Relaxed structures from a DFT study of a vacancy of W in free-standing monolayer 2H-WTe2

They can include metastable forms and reference structures, such as a clean host or a free molecule. Learned potentials proposed many of the starting structures, and made any amorphous part.

A slab (Te72W35, charge +1, net moment 1 μB), relaxed in r2SCAN+rVV10:
107
Lattice="21.2283 0 0 -10.6142 18.3843 0 0 0 20" pbc="T T F"
Te -1.761 5.159 8.122
Te 1.759 5.156 8.122
Te -7.027 14.282 8.132
Te 7.03 14.285 8.123
Te -5.265 17.33 8.131
Te 5.269 17.331 8.123
Te 3.549 2.045 8.183
Te 7.083 2.033 8.214
Te 10.614 2.046 8.186
Te 14.147 2.035 8.218
Te 17.679 2.05 8.182
Te 5.301 5.114 8.219
Te 8.845 5.108 8.203
Te 12.382 5.11 8.201
Te 15.927 5.119 8.218
Te -3.544 8.178 8.201
Te 0.001 8.172 8.239
Te 3.545 8.176 8.202
Te 7.079 8.171 8.184
Te 10.614 8.174 8.203
Te 14.149 8.173 8.187
Te -5.302 11.228 8.203
Te -1.759 11.239 8.185
Te 1.764 11.238 8.183
Te 5.306 11.227 8.202
Te 8.836 11.24 8.22
Te 12.395 11.238 8.215
Te -3.532 14.296 8.234
Te 0.003 14.289 8.185
Te 3.539 14.299 8.239
Te 10.617 14.292 8.184
Te -1.757 17.363 8.202
Te 1.762 17.365 8.2
Te -0.002 1.991 8.495
Te -8.892 17.392 8.48
Te 8.893 17.393 8.492
W 3.75 0.017 10.001
W 10.618 0.02 10
W 17.465 0.024 10
W 5.297 3.053 10
W 8.861 3.06 10
W 12.365 3.064 10
W 15.935 3.058 10
W 1.904 3.251 9.999
W 19.324 3.253 9.999
W -3.487 6.131 10
W -0.001 6.061 10
W 3.486 6.127 10
W 7.08 6.148 10
W 10.615 6.13 10
W 14.145 6.148 10.001
W -1.793 9.218 10
W 1.795 9.219 10
W 5.326 9.183 10.001
W 8.831 9.181 10.001
W 12.395 9.185 10.001
W 15.906 9.183 10.001
W -3.523 12.224 10.001
W 3.528 12.221 10
W -7.051 12.294 10.001
W 0.005 12.254 10.001
W 7.05 12.303 10.001
W 10.62 12.275 10.001
W 8.754 15.115 10.001
W 12.475 15.131 10.002
W -5.35 15.347 10.001
W -1.732 15.324 10.001
W 1.735 15.33 10
W 5.365 15.356 10
W -3.555 18.344 10
W 3.563 18.341 10
Te -0.001 1.989 11.503
Te -8.891 17.392 11.524
Te 8.891 17.393 11.508
Te 3.548 2.047 11.817
Te 7.082 2.033 11.786
Te 10.614 2.046 11.814
Te 14.147 2.035 11.782
Te 17.68 2.05 11.818
Te 5.301 5.114 11.782
Te 8.845 5.108 11.798
Te 12.382 5.109 11.8
Te 15.927 5.118 11.782
Te -3.543 8.178 11.801
Te 0.001 8.171 11.762
Te 3.545 8.176 11.799
Te 7.078 8.171 11.817
Te 10.614 8.174 11.799
Te 14.149 8.173 11.815
Te -5.302 11.228 11.799
Te -1.758 11.238 11.816
Te 1.764 11.238 11.818
Te 5.306 11.227 11.799
Te 8.836 11.24 11.782
Te 12.394 11.238 11.787
Te -3.531 14.296 11.768
Te 0.004 14.289 11.816
Te 3.539 14.299 11.762
Te 10.617 14.292 11.818
Te -1.757 17.363 11.798
Te 1.763 17.366 11.8
Te -1.76 5.157 11.878
Te 1.759 5.155 11.878
Te -7.026 14.282 11.871
Te 7.03 14.285 11.877
Te -5.264 17.331 11.87
Te 5.269 17.332 11.876

A slab (Te72W35, charge +1, net moment 5 μB), relaxed in r2SCAN+rVV10:
107
Lattice="21.2283 0 0 -10.6142 18.3843 0 0 0 20" pbc="T T F"
Te -1.762 5.171 8.144
Te 1.78 5.191 8.132
Te 7.01 14.25 8.132
Te -7.024 14.274 8.104
Te -5.258 17.333 8.105
Te 5.257 17.327 8.144
Te 7.086 2.033 8.22
Te 10.621 2.045 8.186
Te 14.155 2.034 8.214
Te 17.696 2.041 8.19
Te 3.552 2.076 8.186
Te 5.314 5.124 8.213
Te 8.853 5.106 8.201
Te 12.39 5.104 8.2
Te 15.931 5.111 8.214
Te -3.542 8.185 8.197
Te 0 8.188 8.229
Te 3.548 8.19 8.196
Te 7.083 8.169 8.186
Te 10.62 8.167 8.2
Te 14.155 8.166 8.187
Te -5.305 11.225 8.2
Te -1.764 11.244 8.182
Te 1.759 11.243 8.188
Te 5.298 11.219 8.196
Te 8.836 11.223 8.213
Te 12.398 11.233 8.219
Te -3.545 14.304 8.248
Te -0.004 14.292 8.182
Te 3.525 14.293 8.229
Te 10.594 14.274 8.186
Te -1.758 17.368 8.2
Te 1.756 17.361 8.198
Te 0.023 2.113 8.398
Te 8.799 17.311 8.399
Te -8.937 17.419 8.63
W 3.828 0.041 10
W 10.617 0.018 10
W 17.501 0.004 10.001
W 5.303 3.069 10
W 8.869 3.06 10
W 12.375 3.06 10
W 15.942 3.054 10
W 19.362 3.229 10
W 1.884 3.267 10
W -3.504 6.147 10
W 0.012 6.098 10
W 7.09 6.145 10
W 10.622 6.125 10
W 14.153 6.14 10
W 3.515 6.153 10
W -1.791 9.225 10
W 1.792 9.221 10
W 5.325 9.184 10
W 8.839 9.174 10
W 12.399 9.176 10
W 15.909 9.183 10
W -3.531 12.218 10
W 3.526 12.225 10
W -7.044 12.306 10
W -0.007 12.262 10
W 7.044 12.267 10
W 10.61 12.26 10
W 8.729 15.122 10
W 12.495 15.052 10
W -1.731 15.336 10
W 1.73 15.324 10
W 5.341 15.327 10
W -5.386 15.368 10
W -3.564 18.334 10
W 3.541 18.347 10
Te -8.937 17.418 11.37
Te 0.023 2.112 11.603
Te 8.797 17.31 11.604
Te 7.086 2.033 11.781
Te 10.621 2.045 11.814
Te 14.154 2.034 11.786
Te 17.696 2.041 11.811
Te 3.552 2.075 11.814
Te 5.314 5.124 11.787
Te 8.853 5.106 11.799
Te 12.39 5.104 11.8
Te 15.931 5.111 11.786
Te -3.542 8.185 11.803
Te 0 8.188 11.772
Te 3.548 8.19 11.804
Te 7.083 8.169 11.814
Te 10.62 8.167 11.8
Te 14.155 8.166 11.813
Te -5.305 11.225 11.801
Te -1.764 11.244 11.818
Te 1.759 11.243 11.812
Te 5.297 11.219 11.804
Te 8.836 11.223 11.787
Te 12.398 11.233 11.781
Te -3.545 14.304 11.752
Te -0.004 14.292 11.818
Te 3.525 14.293 11.771
Te 10.595 14.274 11.814
Te -1.758 17.368 11.801
Te 1.756 17.361 11.803
Te -1.762 5.171 11.857
Te 1.78 5.192 11.868
Te 7.01 14.249 11.868
Te -7.024 14.274 11.896
Te -5.258 17.333 11.896
Te 5.256 17.327 11.857

A slab (Te72W35, charge +2, net moment 2 μB), relaxed in HSE06:
107
Lattice="21.1208 0 0 -10.5604 18.2912 0 0 0 20" pbc="T T F"
Te -1.749 5.147 8.093
Te 1.753 5.139 8.142
Te -7.003 14.212 8.129
Te 6.985 14.204 8.14
Te 5.226 17.233 8.091
Te -5.248 17.252 8.13
Te 3.539 2.048 8.176
Te 7.051 2.025 8.23
Te 10.56 2.037 8.177
Te 14.081 2.02 8.21
Te 17.619 2.022 8.224
Te 5.277 5.096 8.213
Te 8.801 5.083 8.196
Te 12.321 5.081 8.221
Te 15.852 5.087 8.211
Te -3.529 8.134 8.226
Te 0.004 8.134 8.235
Te 3.529 8.141 8.196
Te 7.046 8.128 8.194
Te 10.56 8.13 8.196
Te 14.077 8.128 8.177
Te -5.278 11.172 8.193
Te -1.756 11.184 8.179
Te 1.748 11.184 8.194
Te 5.274 11.165 8.196
Te 8.787 11.176 8.213
Te 12.334 11.174 8.229
Te -0.005 14.218 8.179
Te 3.515 14.219 8.234
Te 10.557 14.204 8.175
Te -1.754 17.276 8.193
Te 1.75 17.28 8.226
Te -3.525 14.229 8.253
Te -0.003 2 8.484
Te -8.869 17.316 8.517
Te 8.826 17.295 8.48
W 3.737 0.042 10.002
W 10.536 0.034 10.001
W 12.311 3.018 10.001
W 15.84 3.048 10
W 5.265 3.054 10.001
W 8.835 3.054 10.001
W 1.897 3.221 10.002
W -1.85 3.295 10.001
W -0.027 6.035 10.001
W -3.461 6.056 10.001
W 3.484 6.112 10.001
W 7.047 6.105 10.001
W 10.546 6.107 10.001
W 14.102 6.122 10.001
W 5.292 9.139 10.001
W 8.798 9.138 10.001
W 12.334 9.116 10.001
W 15.799 9.149 10.001
W -1.767 9.183 10.001
W 1.788 9.165 10.001
W -3.512 12.147 10.001
W -7.003 12.237 10.001
W -0.015 12.202 10.001
W 3.516 12.16 10
W 7.009 12.219 10
W 10.55 12.207 10
W 8.719 15.039 9.999
W 12.393 15.036 10.001
W 1.724 15.229 10
W -5.353 15.285 10.002
W -1.715 15.26 10.001
W 5.318 15.297 9.999
W -3.537 18.238 10.001
W 6.781 18.245 9.999
W 3.585 18.261 10
Te -0.003 2 11.519
Te -8.868 17.315 11.488
Te 8.828 17.296 11.514
Te -3.525 14.229 11.75
Te 3.539 2.049 11.827
Te 7.051 2.025 11.772
Te 10.561 2.037 11.824
Te 14.081 2.019 11.791
Te 17.619 2.021 11.776
Te 5.277 5.096 11.789
Te 8.801 5.083 11.805
Te 12.321 5.081 11.78
Te 15.852 5.087 11.79
Te -3.53 8.134 11.775
Te 0.004 8.135 11.767
Te 3.529 8.141 11.805
Te 7.046 8.128 11.808
Te 10.56 8.13 11.805
Te 14.077 8.128 11.824
Te -5.278 11.172 11.808
Te -1.755 11.184 11.823
Te 1.748 11.184 11.807
Te 5.274 11.166 11.805
Te 8.786 11.176 11.787
Te 12.333 11.175 11.772
Te -0.004 14.218 11.822
Te 3.516 14.22 11.766
Te 10.556 14.204 11.825
Te -1.754 17.276 11.809
Te 1.751 17.28 11.774
Te -1.75 5.147 11.909
Te 1.753 5.139 11.861
Te -7.004 14.211 11.873
Te 6.986 14.206 11.858
Te 5.227 17.233 11.908
Te -5.247 17.252 11.873

A slab (Te72W35, charge +2), relaxed in HSE06:
107
Lattice="21.1208 0 0 -10.5604 18.2912 0 0 0 20" pbc="T T F"
Te -1.742 5.13 8.106
Te 1.74 5.13 8.106
Te -6.987 14.217 8.105
Te 6.99 14.219 8.107
Te -5.247 17.233 8.106
Te 5.248 17.235 8.107
Te 3.528 2.037 8.2
Te 7.046 2.016 8.221
Te 10.56 2.035 8.175
Te 14.073 2.018 8.221
Te 17.591 2.038 8.201
Te 5.269 5.094 8.22
Te 8.797 5.079 8.207
Te 12.321 5.08 8.208
Te 15.85 5.095 8.221
Te -3.526 8.133 8.211
Te 0 8.13 8.245
Te 3.525 8.133 8.211
Te 7.042 8.127 8.175
Te 10.559 8.131 8.207
Te 14.077 8.128 8.175
Te -5.279 11.172 8.21
Te -1.748 11.184 8.179
Te 1.751 11.184 8.178
Te 5.281 11.172 8.21
Te 8.784 11.18 8.221
Te 12.338 11.179 8.22
Te -3.518 14.226 8.245
Te 0.003 14.215 8.179
Te 3.522 14.227 8.245
Te 10.561 14.215 8.2
Te -1.754 17.278 8.211
Te 1.756 17.279 8.211
Te -0.001 1.971 8.504
Te -8.853 17.305 8.503
Te 8.854 17.306 8.502
W 3.768 0 9.999
W 10.561 0.036 10
W 17.354 0 10.001
W 5.274 3.046 10
W 8.824 3.034 10
W 12.295 3.035 10
W 15.844 3.047 10
W -1.884 3.265 10.001
W 1.884 3.262 10
W -0.001 6.013 10
W -3.451 6.078 10
W 3.45 6.078 9.999
W 7.039 6.124 10
W 10.559 6.097 10
W 14.08 6.125 10
W 5.311 9.128 10
W 8.776 9.131 10
W 12.344 9.131 10
W 15.809 9.128 10
W -1.784 9.182 10
W 1.785 9.183 10
W -3.5 12.154 10
W 0.002 12.195 10
W 3.502 12.155 10
W 10.562 12.199 9.999
W -7.021 12.263 9.999
W 7.022 12.263 10
W -8.675 15.026 9.999
W 8.679 15.028 10
W -1.714 15.246 10
W 1.718 15.246 10
W -5.352 15.284 9.999
W 5.355 15.286 10
W -3.57 18.239 10
W 3.572 18.242 10.001
Te -0.001 1.972 11.498
Te -8.853 17.305 11.496
Te 8.854 17.305 11.499
Te 3.529 2.037 11.799
Te 7.046 2.016 11.779
Te 10.559 2.035 11.825
Te 14.073 2.018 11.78
Te 17.591 2.038 11.8
Te 5.269 5.094 11.779
Te 8.797 5.079 11.792
Te 12.321 5.08 11.792
Te 15.85 5.096 11.78
Te -3.526 8.133 11.789
Te 0 8.13 11.755
Te 3.525 8.132 11.789
Te 7.042 8.127 11.824
Te 10.559 8.131 11.793
Te 14.077 8.128 11.824
Te -5.279 11.172 11.789
Te -1.749 11.184 11.821
Te 1.751 11.184 11.821
Te 5.281 11.171 11.789
Te 8.784 11.18 11.779
Te 12.338 11.179 11.779
Te -3.518 14.226 11.754
Te 0.002 14.215 11.822
Te 3.522 14.227 11.755
Te 10.562 14.215 11.799
Te -1.754 17.278 11.789
Te 1.755 17.279 11.789
Te -1.742 5.131 11.895
Te 1.74 5.13 11.893
Te -6.987 14.218 11.893
Te 6.99 14.218 11.893
Te -5.247 17.233 11.893
Te 5.248 17.235 11.895

A slab (Te72W35, charge +2), relaxed in HSE06:
107
Lattice="21.1208 0 0 -10.5604 18.2912 0 0 0 20" pbc="T T F"
Te -1.75 5.148 8.091
Te 1.752 5.137 8.142
Te -7.002 14.212 8.123
Te 6.986 14.205 8.14
Te -5.248 17.25 8.124
Te 5.226 17.231 8.091
Te 7.052 2.023 8.233
Te 10.562 2.036 8.175
Te 14.082 2.018 8.209
Te 17.621 2.02 8.229
Te 3.54 2.05 8.174
Te 5.278 5.096 8.211
Te 8.801 5.082 8.195
Te 12.322 5.08 8.223
Te 15.853 5.086 8.21
Te -3.53 8.135 8.227
Te 0.005 8.134 8.233
Te 3.529 8.14 8.196
Te 7.046 8.127 8.194
Te 10.56 8.129 8.195
Te 14.078 8.127 8.176
Te -5.278 11.172 8.192
Te -1.755 11.184 8.177
Te 1.748 11.184 8.195
Te 5.275 11.165 8.196
Te 8.786 11.174 8.211
Te 12.334 11.174 8.232
Te -0.004 14.218 8.177
Te 3.516 14.219 8.233
Te 10.555 14.202 8.174
Te -1.754 17.275 8.191
Te 1.75 17.28 8.227
Te -3.525 14.229 8.256
Te -0.004 2.002 8.474
Te -8.871 17.317 8.534
Te 8.823 17.294 8.473
W 3.75 0.048 10
W 10.534 0.035 10
W 12.311 3.016 10
W 15.838 3.049 10
W 5.263 3.057 10
W 8.838 3.054 10
W 1.895 3.219 10.001
W -1.843 3.297 10
W -0.028 6.036 10
W -3.461 6.056 10
W 3.487 6.11 10
W 7.046 6.103 10
W 10.545 6.107 10
W 14.104 6.122 10
W 5.292 9.139 10
W 8.799 9.138 10
W 12.335 9.111 10
W -1.765 9.183 10
W 1.787 9.163 10
W 15.797 9.15 10
W -3.512 12.142 10
W -6.998 12.241 10
W -0.016 12.203 10
W 3.517 12.161 10
W 7.011 12.218 10
W 10.546 12.206 10
W 8.718 15.042 9.999
W 12.395 15.022 10
W 1.724 15.227 10
W -5.36 15.289 10
W -1.711 15.261 10
W 5.318 15.296 9.999
W -3.539 18.231 10
W 6.782 18.238 9.999
W 3.585 18.26 10
Te -0.004 2.002 11.527
Te -8.873 17.317 11.465
Te 8.823 17.294 11.526
Te -3.525 14.229 11.744
Te 7.052 2.023 11.768
Te 10.562 2.036 11.825
Te 14.082 2.018 11.791
Te 17.62 2.02 11.771
Te 3.54 2.05 11.826
Te 5.278 5.096 11.79
Te 8.801 5.082 11.805
Te 12.322 5.08 11.778
Te 15.853 5.086 11.79
Te -3.53 8.135 11.773
Te 0.005 8.134 11.767
Te 3.529 8.14 11.804
Te 7.046 8.127 11.806
Te 10.56 8.129 11.805
Te 14.077 8.127 11.825
Te -5.278 11.172 11.809
Te -1.755 11.184 11.823
Te 1.748 11.184 11.805
Te 5.275 11.165 11.804
Te 8.786 11.174 11.789
Te 12.334 11.174 11.768
Te -0.003 14.218 11.823
Te 3.516 14.219 11.767
Te 10.555 14.203 11.825
Te -1.754 17.275 11.809
Te 1.75 17.28 11.773
Te -1.75 5.148 11.909
Te 1.752 5.138 11.859
Te -7.002 14.212 11.877
Te 6.987 14.206 11.858
Te 5.226 17.231 11.908
Te -5.248 17.25 11.877

A slab (Te72W35, charge +1, net moment 1 μB), relaxed in HSE06:
107
Lattice="21.1208 0 0 -10.5604 18.2912 0 0 0 20" pbc="T T F"
Te -1.752 5.133 8.126
Te 1.751 5.133 8.125
Te -6.993 14.208 8.132
Te 6.991 14.208 8.124
Te -5.24 17.245 8.134
Te 5.239 17.243 8.126
Te 3.533 2.039 8.192
Te 7.047 2.022 8.216
Te 10.56 2.036 8.189
Te 14.073 2.021 8.219
Te 17.586 2.042 8.188
Te 5.273 5.092 8.221
Te 8.8 5.082 8.205
Te 12.321 5.082 8.204
Te 15.847 5.094 8.22
Te -3.526 8.139 8.201
Te 0 8.131 8.242
Te 3.526 8.139 8.203
Te 7.043 8.129 8.187
Te 10.56 8.131 8.205
Te 14.077 8.129 8.189
Te -5.275 11.169 8.204
Te -1.753 11.183 8.188
Te 1.752 11.183 8.186
Te 5.275 11.168 8.203
Te 8.788 11.18 8.221
Te 12.334 11.178 8.216
Te -3.519 14.226 8.236
Te -0.001 14.218 8.188
Te 3.518 14.226 8.241
Te 10.561 14.213 8.191
Te -1.75 17.275 8.203
Te 1.748 17.276 8.201
Te -0.001 1.972 8.503
Te -8.854 17.306 8.485
Te 8.852 17.307 8.498
W 3.728 0.013 10.001
W 10.562 0.019 10
W 17.375 0.019 9.999
W 5.276 3.043 10.001
W 8.814 3.043 10
W 12.303 3.045 10
W 15.847 3.045 10
W 1.888 3.238 10
W 19.231 3.236 10
W 0 6.032 10
W -3.471 6.105 10
W 3.469 6.104 10.001
W 7.044 6.116 10
W 10.562 6.097 10
W 14.075 6.114 10
W 5.299 9.136 10
W 8.786 9.134 10
W 12.333 9.138 10
W 15.825 9.135 10.001
W -1.786 9.172 10.001
W 1.784 9.174 10
W -7.014 12.228 10
W -3.508 12.165 10.001
W 0.001 12.193 10
W 3.508 12.159 10
W 7.009 12.236 10
W 10.565 12.201 10
W 8.701 15.041 9.998
W 12.415 15.056 10
W -1.728 15.248 10
W -5.328 15.27 10.001
W 1.724 15.252 10
W 5.336 15.276 9.999
W 3.537 18.246 10
W -3.535 18.252 10
Te -0.001 1.971 11.496
Te -8.854 17.305 11.517
Te 8.852 17.307 11.498
Te 3.533 2.039 11.809
Te 7.047 2.022 11.784
Te 10.56 2.036 11.812
Te 14.073 2.021 11.78
Te 17.586 2.041 11.81
Te 5.273 5.093 11.78
Te 8.8 5.082 11.795
Te 12.32 5.081 11.797
Te 15.847 5.093 11.78
Te -3.526 8.139 11.8
Te 0 8.131 11.759
Te 3.526 8.139 11.798
Te 7.043 8.129 11.814
Te 10.56 8.131 11.795
Te 14.077 8.129 11.812
Te -5.275 11.169 11.797
Te -1.752 11.183 11.813
Te 1.753 11.183 11.815
Te 5.275 11.169 11.797
Te 8.787 11.18 11.779
Te 12.333 11.179 11.785
Te -3.518 14.226 11.765
Te 0 14.218 11.812
Te 3.519 14.227 11.758
Te 10.56 14.214 11.808
Te -1.749 17.276 11.797
Te 1.749 17.276 11.799
Te -1.752 5.132 11.874
Te 1.751 5.133 11.876
Te -6.994 14.207 11.868
Te 6.991 14.21 11.873
Te -5.24 17.245 11.868
Te 5.24 17.243 11.872

A slab (Te72W35, charge +1, net moment 3 μB), relaxed in HSE06:
107
Lattice="21.1208 0 0 -10.5604 18.2912 0 0 0 20" pbc="T T F"
Te -1.744 5.142 8.132
Te -7.028 14.226 8.139
Te 6.977 14.179 8.148
Te 5.236 17.23 8.126
Te -5.277 17.266 8.14
Te 7.053 2.027 8.22
Te 10.572 2.033 8.185
Te 14.102 2.016 8.205
Te 3.539 2.062 8.186
Te 5.286 5.098 8.21
Te 8.811 5.078 8.199
Te 12.337 5.071 8.216
Te 15.866 5.071 8.207
Te 1.767 5.156 8.154
Te -3.525 8.137 8.218
Te 0.002 8.146 8.225
Te 3.529 8.148 8.194
Te 7.048 8.124 8.195
Te 10.568 8.121 8.198
Te 14.085 8.118 8.186
Te -5.286 11.177 8.198
Te -1.764 11.188 8.185
Te 1.745 11.185 8.195
Te 5.267 11.159 8.193
Te 8.788 11.163 8.209
Te 12.332 11.168 8.219
Te -3.539 14.236 8.241
Te -0.013 14.223 8.184
Te 3.505 14.214 8.221
Te 10.547 14.193 8.18
Te -1.764 17.28 8.197
Te 1.75 17.275 8.215
Te 17.665 1.996 8.25
Te 8.792 17.201 8.342
Te 0.054 2.065 8.363
Te -8.932 17.349 8.475
W 3.675 0.045 9.999
W 10.545 0.022 9.998
W 8.832 3.048 9.999
W 12.33 3.018 9.999
W 15.859 3.037 10
W 5.281 3.058 10
W -1.739 3.229 10.003
W 1.88 3.217 10.005
W -3.477 6.079 10.002
W -0.009 6.076 10.002
W 3.507 6.128 10
W 7.054 6.103 9.999
W 10.564 6.095 9.999
W 14.111 6.103 10
W 5.291 9.139 9.999
W 8.802 9.131 9.998
W 12.337 9.119 9.999
W 15.813 9.147 10
W -1.768 9.18 10
W 1.781 9.166 10
W -7.023 12.235 9.998
W -3.522 12.165 9.999
W -0.018 12.203 9.999
W 3.512 12.165 9.998
W 7.006 12.19 9.998
W 10.553 12.188 9.997
W 8.714 15.054 9.993
W 12.36 15.084 9.995
W 1.726 15.231 9.998
W -5.356 15.285 9.998
W -1.737 15.258 9.998
W 5.293 15.26 9.996
W 6.895 18.181 9.998
W -3.547 18.255 9.998
W 3.558 18.262 9.997
Te -8.937 17.352 11.512
Te 8.8 17.21 11.638
Te 0.059 2.081 11.66
Te 7.054 2.026 11.778
Te 10.572 2.033 11.812
Te 14.102 2.014 11.792
Te 17.663 1.994 11.75
Te 3.542 2.059 11.816
Te 5.287 5.098 11.789
Te 8.811 5.078 11.799
Te 12.337 5.071 11.782
Te 15.865 5.07 11.793
Te -3.526 8.138 11.783
Te 0.003 8.148 11.777
Te 3.53 8.149 11.805
Te 7.049 8.125 11.803
Te 10.568 8.122 11.799
Te 14.084 8.119 11.813
Te -5.287 11.179 11.8
Te -1.764 11.19 11.814
Te 1.745 11.186 11.803
Te 5.268 11.16 11.804
Te 8.789 11.165 11.787
Te 12.331 11.17 11.777
Te -3.539 14.237 11.756
Te -0.013 14.224 11.813
Te 3.506 14.215 11.774
Te 6.979 14.182 11.844
Te 10.546 14.196 11.809
Te -1.764 17.28 11.799
Te 1.75 17.275 11.78
Te -1.744 5.143 11.874
Te 1.77 5.159 11.85
Te -7.031 14.229 11.855
Te 5.235 17.228 11.868
Te -5.277 17.265 11.856

A slab (Te72W35, charge +1, net moment 5 μB), relaxed in HSE06:
107
Lattice="21.1208 0 0 -10.5604 18.2912 0 0 0 20" pbc="T T F"
Te -1.755 5.146 8.146
Te 1.768 5.167 8.134
Te -6.983 14.193 8.106
Te 6.969 14.175 8.133
Te -5.223 17.242 8.106
Te 5.226 17.238 8.145
Te 7.051 2.019 8.222
Te 10.566 2.035 8.188
Te 14.078 2.021 8.215
Te 17.597 2.034 8.193
Te 3.533 2.068 8.196
Te 5.284 5.099 8.214
Te 8.806 5.079 8.203
Te 12.325 5.078 8.203
Te 15.849 5.088 8.216
Te -3.524 8.144 8.2
Te -0.001 8.145 8.23
Te 3.528 8.149 8.198
Te 7.045 8.126 8.188
Te 10.564 8.125 8.203
Te 14.081 8.123 8.189
Te -5.274 11.162 8.199
Te -1.755 11.185 8.184
Te 1.748 11.184 8.19
Te 5.267 11.16 8.197
Te 8.786 11.164 8.214
Te 12.337 11.174 8.222
Te -0.004 14.218 8.184
Te 3.505 14.219 8.229
Te 10.536 14.196 8.195
Te -1.744 17.277 8.199
Te 1.745 17.271 8.199
Te -3.525 14.229 8.252
Te 0.017 2.101 8.4
Te 8.75 17.226 8.4
Te -8.889 17.326 8.645
W 3.82 0.033 10
W 10.562 0.017 10
W 17.406 0.004 9.999
W 8.822 3.043 10
W 12.31 3.043 10
W 15.852 3.042 9.999
W 5.282 3.057 10
W 19.26 3.214 10
W 1.863 3.254 10
W -3.487 6.118 10
W 0.01 6.069 10
W 3.494 6.124 10
W 7.05 6.113 10
W 10.565 6.094 10
W 14.08 6.108 10
W 5.296 9.136 10
W 8.791 9.128 10
W 12.336 9.129 10
W 15.827 9.135 10
W -1.781 9.177 10
W 1.78 9.172 10
W -7.001 12.235 10
W -3.513 12.152 10
W -0.007 12.198 10
W 3.507 12.163 9.999
W 7.003 12.203 9.999
W 10.554 12.187 9.999
W 8.673 15.049 9.999
W 12.442 14.965 10
W 1.722 15.244 10
W 5.31 15.247 9.999
W -5.357 15.286 10
W -1.72 15.257 10
W -3.536 18.236 10
W 3.518 18.252 9.999
Te -8.89 17.326 11.355
Te 0.017 2.1 11.599
Te 8.75 17.225 11.598
Te -3.525 14.229 11.748
Te 7.051 2.019 11.778
Te 10.566 2.035 11.811
Te 14.078 2.021 11.783
Te 17.597 2.034 11.805
Te 3.533 2.068 11.805
Te 5.284 5.1 11.785
Te 8.806 5.079 11.796
Te 12.325 5.078 11.796
Te 15.848 5.088 11.783
Te -3.525 8.143 11.8
Te -0.001 8.145 11.77
Te 3.528 8.149 11.802
Te 7.045 8.126 11.811
Te 10.564 8.125 11.796
Te 14.08 8.123 11.811
Te -5.274 11.162 11.801
Te -1.755 11.185 11.816
Te 1.749 11.184 11.809
Te 5.267 11.16 11.801
Te 8.786 11.165 11.785
Te 12.337 11.174 11.778
Te -0.004 14.218 11.815
Te 3.506 14.219 11.769
Te 10.535 14.197 11.803
Te -1.744 17.277 11.801
Te 1.745 17.271 11.8
Te -1.755 5.145 11.854
Te 1.768 5.167 11.866
Te -6.983 14.192 11.894
Te 6.969 14.176 11.865
Te -5.223 17.242 11.894
Te 5.227 17.238 11.853

A slab (Te72W35, net moment 4 μB), relaxed in HSE06:
107
Lattice="21.1208 0 0 -10.5604 18.2912 0 0 0 20" pbc="T T F"
Te 1.766 5.152 8.138
Te -7.001 14.216 8.13
Te 6.982 14.185 8.137
Te -5.252 17.246 8.131
Te 3.517 2.046 8.216
Te 7.044 2.021 8.215
Te 10.567 2.033 8.195
Te 14.09 2.019 8.215
Te 17.625 2.018 8.207
Te -1.745 5.124 8.163
Te 5.279 5.093 8.212
Te 8.804 5.077 8.207
Te 12.33 5.075 8.205
Te 15.857 5.079 8.215
Te -3.522 8.139 8.2
Te -0.001 8.143 8.225
Te 3.526 8.145 8.201
Te 7.046 8.126 8.192
Te 10.566 8.127 8.207
Te 14.084 8.123 8.195
Te -5.28 11.172 8.206
Te -1.758 11.185 8.191
Te 1.75 11.183 8.192
Te 5.269 11.164 8.201
Te 8.79 11.173 8.212
Te 12.332 11.18 8.215
Te -3.525 14.229 8.235
Te -0.005 14.221 8.191
Te 3.508 14.22 8.224
Te 10.547 14.221 8.215
Te 5.251 17.24 8.162
Te -1.755 17.278 8.206
Te 1.751 17.271 8.2
Te 0.039 2.046 8.352
Te 8.81 17.235 8.353
Te -8.9 17.332 8.485
W 10.564 0.011 10
W 8.815 3.039 10
W 12.32 3.041 10
W 15.863 3.035 9.999
W 5.286 3.056 10
W -1.802 3.166 9.999
W 1.828 3.232 10
W -3.488 6.113 10
W 0.018 6.078 10
W 3.496 6.118 10
W 7.045 6.109 10
W 10.569 6.092 10
W 14.087 6.101 10
W 5.294 9.137 9.999
W 8.792 9.135 9.999
W 12.336 9.138 10
W 15.833 9.137 10
W -1.777 9.17 10
W 1.774 9.17 10
W -7.02 12.233 10
W -3.514 12.17 10
W -0.005 12.196 10
W 3.506 12.169 9.999
W 7.01 12.205 9.999
W 10.557 12.185 9.999
W -8.7 15.081 9.999
W 8.675 15.092 9.998
W -1.737 15.249 10
W 1.73 15.245 10
W 5.305 15.236 9.999
W -5.33 15.271 10
W -6.85 18.284 10
W -3.544 18.254 10
W 3.523 18.256 9.999
W 6.918 18.269 9.998
Te -8.903 17.333 11.513
Te 0.039 2.045 11.645
Te 8.808 17.234 11.646
Te 3.517 2.046 11.784
Te 7.044 2.021 11.784
Te 10.567 2.033 11.805
Te 14.091 2.018 11.784
Te 17.625 2.018 11.791
Te -1.745 5.123 11.836
Te 5.279 5.093 11.787
Te 8.804 5.077 11.792
Te 12.33 5.075 11.794
Te 15.857 5.079 11.784
Te -3.522 8.139 11.8
Te -0.001 8.143 11.774
Te 3.527 8.145 11.798
Te 7.046 8.126 11.807
Te 10.566 8.128 11.792
Te 14.083 8.123 11.805
Te -5.281 11.172 11.794
Te -1.758 11.185 11.808
Te 1.75 11.183 11.807
Te 5.27 11.165 11.797
Te 8.789 11.173 11.786
Te 12.331 11.18 11.785
Te -3.525 14.229 11.765
Te -0.005 14.221 11.808
Te 3.508 14.22 11.774
Te 10.546 14.222 11.782
Te 5.252 17.24 11.836
Te -1.755 17.278 11.794
Te 1.751 17.271 11.799
Te 1.767 5.152 11.861
Te -7.002 14.216 11.869
Te 6.982 14.185 11.86
Te -5.253 17.247 11.87
